Relaxed structures from a DFT study of Sn on Ru's site at the prismatic ⟨a⟩ edge dislocation in Ru (P63/mmc)

They can include metastable forms and reference structures, such as a clean host or a free molecule. Learned potentials proposed many of the starting structures, and made any amorphous part.

The defect in the dipole's cell (Ru647Sn), relaxed in PBEsol with the first 426 atoms held:
648
Lattice="36.5623 0 0 1.2785 27.9945 0 0 0 8.4954" pbc="T T T"
Ru 19.19 1.385 0.001
Ru 16.396 1.511 0.001
Ru 13.59 1.647 0.001
Ru 35.95 1.571 0.001
Ru 2.203 1.706 0.001
Ru 5.069 1.844 0.001
Ru 10.767 1.772 0.001
Ru 7.897 1.909 0.001
Ru 20.654 3.629 0.001
Ru 23.401 3.554 0.001
Ru 17.89 3.741 0.001
Ru 31.65 3.666 0.001
Ru 34.426 3.784 0.001
Ru 0.657 3.914 0.001
Ru 15.121 3.865 0.001
Ru 12.313 3.998 0.001
Ru 3.474 4.056 0.001
Ru 9.509 4.143 0.001
Ru 6.395 4.243 0.001
Ru 22.066 5.915 0.001
Ru 24.777 5.869 0.001
Ru 27.488 5.876 0.001
Ru 30.207 5.932 0.001
Ru 19.352 6 0.001
Ru 32.933 6.026 0.001
Ru 16.627 6.112 0.001
Ru 35.669 6.143 0.001
Ru 13.882 6.231 0.001
Ru 1.887 6.271 0.001
Ru 4.671 6.44 0
Ru 8.126 6.424 0.002
Ru 11.076 6.373 0.001
Ru 23.445 8.224 0.001
Ru 26.122 8.202 0.002
Ru 28.802 8.229 0.001
Ru 20.774 8.295 0.001
Ru 31.477 8.304 0.001
Ru 18.115 8.397 0.001
Ru 34.137 8.417 0.001
Ru 15.479 8.521 0.001
Ru 36.764 8.554 0.001
Ru 2.775 8.739 0.001
Ru 12.884 8.674 0.001
Ru 5.314 8.927 0
Ru 10.343 8.872 0.001
Ru 7.816 8.973 0
Ru 24.787 10.545 0.002
Ru 27.44 10.544 0.001
Ru 22.142 10.601 0.001
Ru 30.089 10.6 0.002
Ru 19.509 10.702 0.001
Ru 32.725 10.705 0.001
Ru 16.89 10.828 0.001
Ru 35.343 10.842 0.001
Ru 1.378 11.002 0.001
Ru 14.286 10.968 0.001
Ru 11.699 11.111 0
Ru 3.963 11.15 0
Ru 9.12 11.232 0
Ru 6.54 11.268 0
Ru 20.863 13.015 0.002
Ru 18.256 13.143 0.001
Ru 15.657 13.281 0.001
Ru 36.562 13.297 0.001
Ru 2.6 13.446 0.001
Ru 13.059 13.422 0.001
Ru 10.453 13.534 0
Ru 5.211 13.555 0
Ru 7.834 13.588 0
Ru 19.609 15.453 0.001
Ru 17.01 15.596 0.001
Ru 1.245 15.732 0.001
Ru 14.404 15.726 0.001
Ru 3.868 15.844 0.001
Ru 11.784 15.834 0.001
Ru 6.508 15.903 0
Ru 9.151 15.898 0
Ru 18.384 17.911 0.001
Ru 15.769 18.034 0.001
Ru 2.503 18.141 0.001
Ru 13.133 18.141 0.001
Ru 5.159 18.216 0.001
Ru 7.822 18.243 0
Ru 10.483 18.217 0.001
Ru 17.189 20.329 0.001
Ru 14.523 20.439 0.001
Ru 3.776 20.514 0.001
Ru 11.845 20.524 0.001
Ru 6.469 20.566 0.001
Ru 9.158 20.57 0.001
Ru 15.982 22.708 0.001
Ru 13.249 22.813 0.001
Ru 5.077 22.868 0.001
Ru 7.804 22.904 0.001
Ru 10.526 22.884 0.001
Ru 17.467 24.945 0.001
Ru 3.651 25.136 0.001
Ru 14.694 25.067 0.001
Ru 6.417 25.216 0.001
Ru 9.171 25.229 0.001
Ru 11.925 25.176 0.001
Ru 18.981 27.157 0.001
Ru 16.175 27.292 0.001
Ru 2.173 27.36 0.001
Ru 13.38 27.418 0.001
Ru 4.981 27.483 0.001
Ru 10.567 27.534 0.001
Ru 7.786 27.562 0.001
Ru 17.763 0.703 2.125
Ru 14.957 0.839 2.125
Ru 0.827 0.902 2.125
Ru 3.659 1.037 2.125
Ru 12.157 0.965 2.125
Ru 6.496 1.134 2.125
Ru 9.307 1.102 2.125
Ru 22.014 2.82 2.125
Ru 19.245 2.928 2.125
Ru 16.472 3.05 2.125
Ru 33.07 2.978 2.125
Ru 35.86 3.106 2.125
Ru 2.108 3.243 2.125
Ru 13.678 3.187 2.125
Ru 10.872 3.315 2.124
Ru 4.968 3.399 2.125
Ru 7.934 3.515 2.124
Ru 23.413 5.112 2.125
Ru 26.134 5.093 2.125
Ru 28.861 5.13 2.125
Ru 20.689 5.183 2.125
Ru 31.595 5.213 2.125
Ru 17.957 5.288 2.125
Ru 34.339 5.323 2.125
Ru 0.541 5.446 2.125
Ru 15.217 5.404 2.125
Ru 12.43 5.527 2.125
Ru 3.346 5.568 2.125
Ru 6.318 5.638 2.125
Ru 9.603 5.611 2.124
Ru 24.779 7.427 2.125
Ru 27.469 7.432 2.125
Ru 22.092 7.472 2.125
Ru 30.161 7.484 2.125
Ru 19.414 7.556 2.125
Ru 32.845 7.577 2.125
Ru 16.748 7.666 2.125
Ru 35.508 7.695 2.125
Ru 1.57 7.84 2.125
Ru 14.112 7.795 2.125
Ru 4.108 8.04 2.125
Ru 6.596 8.019 2.122
Ru 11.534 7.96 2.124
Ru 9.025 8.075 2.125
Ru 23.453 9.779 2.125
Ru 26.115 9.755 2.125
Ru 28.778 9.782 2.125
Ru 20.803 9.855 2.125
Ru 31.433 9.858 2.125
Ru 18.169 9.961 2.125
Ru 34.069 9.974 2.125
Ru 15.552 10.085 2.125
Ru 36.681 10.11 2.125
Ru 12.957 10.219 2.124
Ru 2.706 10.267 2.124
Ru 5.28 10.43 2.124
Ru 10.38 10.374 2.124
Ru 7.823 10.495 2.124
Ru 22.152 12.162 2.125
Ru 19.533 12.269 2.125
Ru 16.926 12.399 2.125
Ru 35.298 12.409 2.125
Ru 14.328 12.541 2.125
Ru 1.331 12.571 2.125
Ru 3.927 12.704 2.124
Ru 11.735 12.678 2.124
Ru 6.529 12.803 2.124
Ru 9.135 12.777 2.124
Ru 20.877 14.573 2.125
Ru 18.28 14.714 2.125
Ru 15.679 14.852 2.125
Ru 2.579 14.997 2.124
Ru 13.073 14.981 2.124
Ru 5.198 15.096 2.124
Ru 7.83 15.126 2.124
Ru 10.457 15.081 2.124
Ru 17.046 17.167 2.125
Ru 14.427 17.294 2.125
Ru 3.847 17.399 2.124
Ru 11.796 17.395 2.124
Ru 6.497 17.454 2.124
Ru 9.149 17.451 2.124
Ru 18.457 19.474 2.125
Ru 15.822 19.598 2.125
Ru 13.163 19.7 2.124
Ru 5.136 19.769 2.124
Ru 7.815 19.795 2.124
Ru 10.493 19.772 2.124
Ru 17.312 21.883 2.125
Ru 14.585 21.995 2.125
Ru 3.73 22.066 2.125
Ru 6.45 22.121 2.124
Ru 9.16 22.127 2.124
Ru 11.872 22.081 2.124
Ru 16.049 24.255 2.125
Ru 5.052 24.422 2.124
Ru 10.537 24.442 2.125
Ru 13.284 24.367 2.125
Ru 7.796 24.463 2.124
Ru 17.544 26.485 2.125
Ru 14.748 26.611 2.125
Ru 3.606 26.682 2.125
Ru 11.949 26.733 2.125
Ru 6.4 26.777 2.125
Ru 9.174 26.795 2.124
Ru 19.19 1.385 4.249
Ru 16.396 1.511 4.249
Ru 13.59 1.647 4.249
Ru 35.95 1.571 4.249
Ru 2.203 1.706 4.249
Ru 5.069 1.844 4.248
Ru 10.767 1.772 4.249
Ru 7.897 1.909 4.248
Ru 20.654 3.629 4.249
Ru 23.401 3.554 4.249
Ru 17.89 3.741 4.249
Ru 31.65 3.666 4.249
Ru 34.426 3.784 4.249
Ru 0.657 3.914 4.249
Ru 15.121 3.864 4.249
Ru 12.313 3.998 4.249
Ru 3.474 4.056 4.248
Ru 9.509 4.143 4.249
Ru 6.395 4.243 4.249
Ru 22.066 5.915 4.249
Ru 24.777 5.869 4.249
Ru 27.488 5.876 4.249
Ru 30.207 5.932 4.249
Ru 19.352 6 4.249
Ru 32.933 6.026 4.249
Ru 16.627 6.112 4.249
Ru 35.669 6.143 4.249
Ru 13.882 6.231 4.248
Ru 1.887 6.271 4.248
Ru 4.671 6.439 4.248
Ru 8.126 6.424 4.25
Ru 11.076 6.373 4.249
Ru 23.445 8.224 4.249
Ru 26.122 8.202 4.249
Ru 28.802 8.229 4.249
Ru 20.774 8.295 4.249
Ru 31.477 8.304 4.249
Ru 18.115 8.397 4.249
Ru 34.137 8.417 4.249
Ru 15.479 8.521 4.249
Ru 36.764 8.554 4.249
Ru 2.775 8.739 4.248
Ru 12.884 8.674 4.248
Ru 5.314 8.927 4.248
Ru 10.343 8.872 4.249
Ru 7.816 8.973 4.247
Ru 24.787 10.545 4.249
Ru 27.44 10.544 4.249
Ru 22.142 10.601 4.249
Ru 30.089 10.6 4.249
Ru 19.509 10.702 4.249
Ru 32.725 10.705 4.249
Ru 16.89 10.828 4.249
Ru 35.343 10.842 4.249
Ru 1.378 11.002 4.248
Ru 14.286 10.968 4.249
Ru 11.699 11.111 4.248
Ru 3.963 11.15 4.248
Ru 9.12 11.232 4.248
Ru 6.54 11.268 4.248
Ru 20.863 13.015 4.249
Ru 18.256 13.143 4.249
Ru 15.657 13.281 4.249
Ru 36.562 13.297 4.249
Ru 2.6 13.446 4.248
Ru 13.059 13.422 4.248
Ru 10.453 13.534 4.248
Ru 5.211 13.555 4.248
Ru 7.834 13.588 4.248
Ru 19.609 15.453 4.249
Ru 17.01 15.596 4.249
Ru 1.245 15.732 4.248
Ru 14.404 15.726 4.248
Ru 3.868 15.844 4.248
Ru 11.784 15.834 4.248
Ru 6.508 15.903 4.248
Ru 9.151 15.898 4.248
Ru 18.384 17.911 4.249
Ru 15.769 18.034 4.249
Ru 2.503 18.141 4.248
Ru 13.133 18.141 4.248
Ru 5.159 18.216 4.248
Ru 7.822 18.243 4.248
Ru 10.483 18.217 4.248
Ru 17.189 20.329 4.249
Ru 14.523 20.439 4.248
Ru 3.776 20.514 4.248
Ru 11.845 20.524 4.248
Ru 6.469 20.566 4.248
Ru 9.158 20.57 4.248
Ru 15.982 22.708 4.249
Ru 13.249 22.813 4.248
Ru 5.077 22.868 4.248
Ru 7.804 22.904 4.248
Ru 10.526 22.884 4.248
Ru 17.467 24.945 4.249
Ru 3.651 25.136 4.249
Ru 14.694 25.067 4.249
Ru 6.417 25.216 4.248
Ru 9.171 25.229 4.248
Ru 11.925 25.176 4.248
Ru 18.981 27.157 4.249
Ru 16.175 27.292 4.249
Ru 2.173 27.36 4.249
Ru 13.38 27.418 4.249
Ru 4.981 27.483 4.249
Ru 10.567 27.534 4.248
Ru 7.786 27.562 4.248
Ru 17.763 0.703 6.373
Ru 14.957 0.839 6.372
Ru 0.827 0.902 6.372
Ru 3.659 1.037 6.372
Ru 12.157 0.965 6.373
Ru 6.496 1.134 6.372
Ru 9.307 1.102 6.372
Ru 22.014 2.82 6.373
Ru 19.245 2.928 6.373
Ru 16.472 3.05 6.373
Ru 33.07 2.978 6.373
Ru 35.86 3.106 6.372
Ru 2.108 3.243 6.372
Ru 13.678 3.187 6.373
Ru 10.872 3.315 6.372
Ru 4.968 3.399 6.372
Ru 7.934 3.515 6.372
Ru 23.413 5.112 6.373
Ru 26.134 5.093 6.373
Ru 28.861 5.13 6.373
Ru 20.689 5.183 6.373
Ru 31.595 5.213 6.373
Ru 17.957 5.288 6.373
Ru 34.339 5.323 6.372
Ru 0.541 5.446 6.372
Ru 15.217 5.404 6.373
Ru 12.43 5.527 6.373
Ru 3.346 5.568 6.373
Ru 6.318 5.638 6.373
Ru 9.602 5.611 6.372
Ru 24.779 7.427 6.373
Ru 27.469 7.432 6.373
Ru 22.092 7.472 6.373
Ru 30.161 7.484 6.373
Ru 19.414 7.556 6.373
Ru 32.845 7.577 6.372
Ru 16.748 7.666 6.373
Ru 35.508 7.695 6.373
Ru 1.57 7.84 6.373
Ru 14.112 7.795 6.372
Ru 4.108 8.04 6.372
Ru 6.596 8.019 6.37
Ru 11.534 7.96 6.372
Ru 9.025 8.075 6.372
Ru 23.453 9.779 6.373
Ru 26.115 9.755 6.373
Ru 28.778 9.782 6.373
Ru 20.803 9.855 6.373
Ru 31.433 9.858 6.373
Ru 18.169 9.961 6.373
Ru 34.069 9.974 6.373
Ru 15.552 10.085 6.372
Ru 36.681 10.11 6.372
Ru 12.957 10.219 6.372
Ru 2.706 10.267 6.372
Ru 5.28 10.43 6.371
Ru 10.38 10.374 6.372
Ru 7.823 10.495 6.371
Ru 22.152 12.162 6.373
Ru 19.533 12.269 6.373
Ru 16.926 12.399 6.372
Ru 35.298 12.409 6.372
Ru 14.328 12.541 6.372
Ru 1.331 12.571 6.372
Ru 3.927 12.704 6.372
Ru 11.735 12.678 6.372
Ru 6.529 12.803 6.371
Ru 9.135 12.777 6.371
Ru 20.877 14.573 6.373
Ru 18.28 14.714 6.372
Ru 15.679 14.852 6.372
Ru 2.579 14.997 6.372
Ru 13.073 14.981 6.372
Ru 5.198 15.096 6.371
Ru 7.83 15.126 6.372
Ru 10.457 15.081 6.371
Ru 17.046 17.167 6.372
Ru 14.427 17.294 6.372
Ru 3.847 17.399 6.372
Ru 11.796 17.395 6.372
Ru 6.497 17.454 6.372
Ru 9.149 17.451 6.372
Ru 18.457 19.474 6.373
Ru 15.822 19.598 6.372
Ru 13.163 19.7 6.372
Ru 5.136 19.769 6.372
Ru 7.815 19.795 6.372
Ru 10.493 19.772 6.372
Ru 17.312 21.883 6.372
Ru 14.585 21.995 6.372
Ru 3.73 22.066 6.372
Ru 6.45 22.121 6.372
Ru 9.16 22.127 6.372
Ru 11.872 22.081 6.372
Ru 16.049 24.255 6.372
Ru 5.052 24.422 6.372
Ru 10.537 24.442 6.372
Ru 13.284 24.367 6.372
Ru 7.796 24.463 6.372
Ru 17.544 26.485 6.372
Ru 14.748 26.611 6.372
Ru 3.606 26.682 6.372
Ru 11.949 26.733 6.372
Ru 6.4 26.777 6.372
Ru 9.174 26.795 6.372
Ru 24.762 1.197 0.002
Ru 27.531 1.201 0.002
Ru 21.971 1.281 0.001
Ru 30.309 1.284 0.002
Ru 33.13 1.437 0.002
Ru 26.144 3.528 0.001
Ru 28.886 3.566 0.002
Ru 23.481 12.923 0.002
Ru 26.106 12.875 0.002
Ru 28.74 12.896 0.001
Ru 31.361 12.991 0.001
Ru 33.967 13.132 0.001
Ru 24.808 15.238 0.002
Ru 27.418 15.191 0.003
Ru 22.207 15.324 0.001
Ru 30.022 15.276 0.003
Ru 32.618 15.417 0.002
Ru 35.208 15.579 0.001
Ru 26.149 17.526 0.003
Ru 28.693 17.532 0
Ru 23.572 17.647 0.001
Ru 31.257 17.703 0.003
Ru 20.991 17.779 0.002
Ru 33.842 17.87 0
Ru 36.442 18.02 0.002
Ru 24.948 19.879 0.004
Ru 22.431 20.074 0.001
Ru 19.828 20.199 0.002
Ru 1.104 20.422 0.002
Ru 24.239 22.381 -0.001
Ru 21.437 22.48 0.002
Ru 18.705 22.591 0.001
Ru 36.179 22.675 0.002
Ru 2.347 22.788 0.001
Ru 28.837 24.42 0.005
Ru 23.019 24.699 0.002
Ru 20.228 24.824 0
Ru 34.639 24.886 0.004
Ru 37.435 25.024 0.001
Ru 27.428 26.836 0.003
Ru 30.222 26.891 0.001
Ru 21.758 27.045 0.002
Ru 33.108 27.084 0.003
Ru 35.917 27.227 0.001
Ru 26.153 0.417 2.125
Ru 23.342 0.486 2.125
Ru 28.924 0.47 2.125
Ru 20.55 0.589 2.125
Ru 31.757 0.626 2.125
Ru 34.571 0.768 2.125
Ru 24.77 2.763 2.125
Ru 27.522 2.77 2.125
Ru 30.281 2.844 2.125
Ru 24.786 12.102 2.125
Ru 27.429 12.095 2.125
Ru 30.07 12.15 2.125
Ru 32.694 12.26 2.125
Ru 26.107 14.416 2.125
Ru 28.733 14.434 2.125
Ru 23.489 14.473 2.125
Ru 31.346 14.537 2.126
Ru 33.946 14.69 2.125
Ru 36.541 14.854 2.125
Ru 27.428 16.728 2.125
Ru 24.843 16.797 2.125
Ru 30.005 16.82 2.126
Ru 22.251 16.893 2.125
Ru 19.658 17.033 2.125
Ru 32.58 16.991 2.125
Ru 35.175 17.138 2.125
Ru 1.22 17.292 2.125
Ru 26.192 19.037 2.125
Ru 28.692 19.063 2.125
Ru 23.637 19.178 2.125
Ru 31.22 19.22 2.126
Ru 21.074 19.334 2.125
Ru 33.774 19.427 2.125
Ru 36.383 19.579 2.125
Ru 2.467 19.693 2.125
Ru 25.444 21.478 2.124
Ru 22.775 21.67 2.125
Sn 28.93 21.705 2.125
Ru 32.187 21.655 2.126
Ru 20.014 21.76 2.125
Ru 34.841 21.858 2.126
Ru 1.019 21.97 2.125
Ru 27.18 23.779 2.125
Ru 24.395 23.904 2.125
Ru 30.515 23.901 2.126
Ru 21.564 24.013 2.125
Ru 18.805 24.133 2.125
Ru 33.266 24.075 2.126
Ru 36.088 24.214 2.125
Ru 2.289 24.334 2.125
Ru 28.821 26.047 2.126
Ru 25.972 26.132 2.125
Ru 23.123 26.245 2.125
Ru 31.711 26.261 2.125
Ru 20.33 26.361 2.125
Ru 34.553 26.422 2.125
Ru 37.36 26.56 2.125
Ru 24.762 1.197 4.249
Ru 27.532 1.201 4.249
Ru 21.971 1.281 4.249
Ru 30.309 1.284 4.249
Ru 33.13 1.437 4.249
Ru 26.144 3.528 4.249
Ru 28.886 3.566 4.249
Ru 23.481 12.923 4.249
Ru 26.106 12.875 4.249
Ru 28.74 12.896 4.25
Ru 31.361 12.991 4.249
Ru 33.966 13.132 4.248
Ru 24.808 15.238 4.248
Ru 27.418 15.191 4.247
Ru 22.207 15.324 4.249
Ru 30.022 15.276 4.248
Ru 32.618 15.417 4.248
Ru 35.208 15.579 4.249
Ru 26.149 17.526 4.247
Ru 23.572 17.647 4.249
Ru 31.257 17.702 4.248
Ru 20.991 17.779 4.249
Ru 36.442 18.02 4.248
Ru 24.948 19.88 4.247
Ru 22.431 20.074 4.248
Ru 19.827 20.199 4.249
Ru 1.104 20.422 4.248
Ru 21.437 22.48 4.248
Ru 18.705 22.591 4.249
Ru 36.178 22.675 4.248
Ru 2.347 22.788 4.249
Ru 28.836 24.42 4.245
Ru 23.019 24.699 4.248
Ru 20.228 24.824 4.249
Ru 34.639 24.886 4.247
Ru 37.435 25.024 4.25
Ru 27.428 26.836 4.247
Ru 30.221 26.891 4.25
Ru 21.758 27.045 4.249
Ru 33.108 27.084 4.247
Ru 35.917 27.227 4.25
Ru 28.694 17.532 4.251
Ru 33.842 17.87 4.25
Ru 27.429 19.986 4.272
Ru 29.892 19.968 4.303
Ru 32.419 20.134 4.257
Ru 35.018 20.297 4.253
Ru 27.09 22.304 4.296
Ru 24.239 22.381 4.251
Ru 30.694 22.359 4.291
Ru 33.419 22.544 4.254
Ru 25.848 24.597 4.263
Ru 31.838 24.747 4.256
Ru 24.57 26.933 4.252
Ru 26.155 0.416 6.373
Ru 23.344 0.486 6.373
Ru 28.924 0.472 6.373
Ru 20.551 0.588 6.373
Ru 31.759 0.627 6.373
Ru 34.571 0.769 6.373
Ru 24.771 2.763 6.373
Ru 27.522 2.771 6.373
Ru 30.28 2.844 6.373
Ru 24.786 12.102 6.373
Ru 27.428 12.094 6.373
Ru 30.07 12.149 6.373
Ru 32.694 12.26 6.373
Ru 26.105 14.414 6.373
Ru 28.733 14.437 6.373
Ru 23.488 14.471 6.373
Ru 31.347 14.538 6.373
Ru 33.946 14.689 6.373
Ru 36.541 14.853 6.372
Ru 27.42 16.717 6.373
Ru 24.839 16.788 6.373
Ru 30.002 16.821 6.373
Ru 22.25 16.892 6.373
Ru 19.658 17.033 6.373
Ru 32.581 16.979 6.373
Ru 35.175 17.142 6.373
Ru 1.22 17.291 6.372
Ru 26.178 19.025 6.372
Ru 28.66 19.047 6.373
Ru 23.634 19.178 6.373
Ru 31.21 19.225 6.373
Ru 21.073 19.333 6.373
Ru 33.771 19.425 6.373
Ru 36.383 19.577 6.373
Ru 2.468 19.693 6.372
Ru 25.454 21.471 6.373
Ru 29.188 21.581 6.375
Ru 22.775 21.668 6.373
Ru 32.122 21.684 6.374
Ru 20.015 21.76 6.373
Ru 34.851 21.855 6.373
Ru 1.017 21.971 6.373
Ru 27.274 23.745 6.372
Ru 24.385 23.9 6.372
Ru 30.484 23.909 6.373
Ru 21.571 24.012 6.373
Ru 18.804 24.133 6.373
Ru 33.276 24.082 6.373
Ru 36.082 24.215 6.373
Ru 2.291 24.334 6.373
Ru 28.814 26.042 6.373
Ru 25.989 26.134 6.373
Ru 23.122 26.243 6.373
Ru 31.717 26.276 6.373
Ru 20.331 26.362 6.372
Ru 34.548 26.421 6.373
Ru 37.36 26.561 6.373
Ru 29.891 19.967 8.443
Ru 27.429 19.988 8.471
Ru 32.418 20.134 8.489
Ru 35.018 20.297 8.492
Ru 27.092 22.306 8.451
Ru 30.694 22.359 8.457
Ru 33.419 22.544 8.492
Ru 25.847 24.596 8.483
Ru 31.837 24.747 8.491
Ru 24.57 26.933 8.494
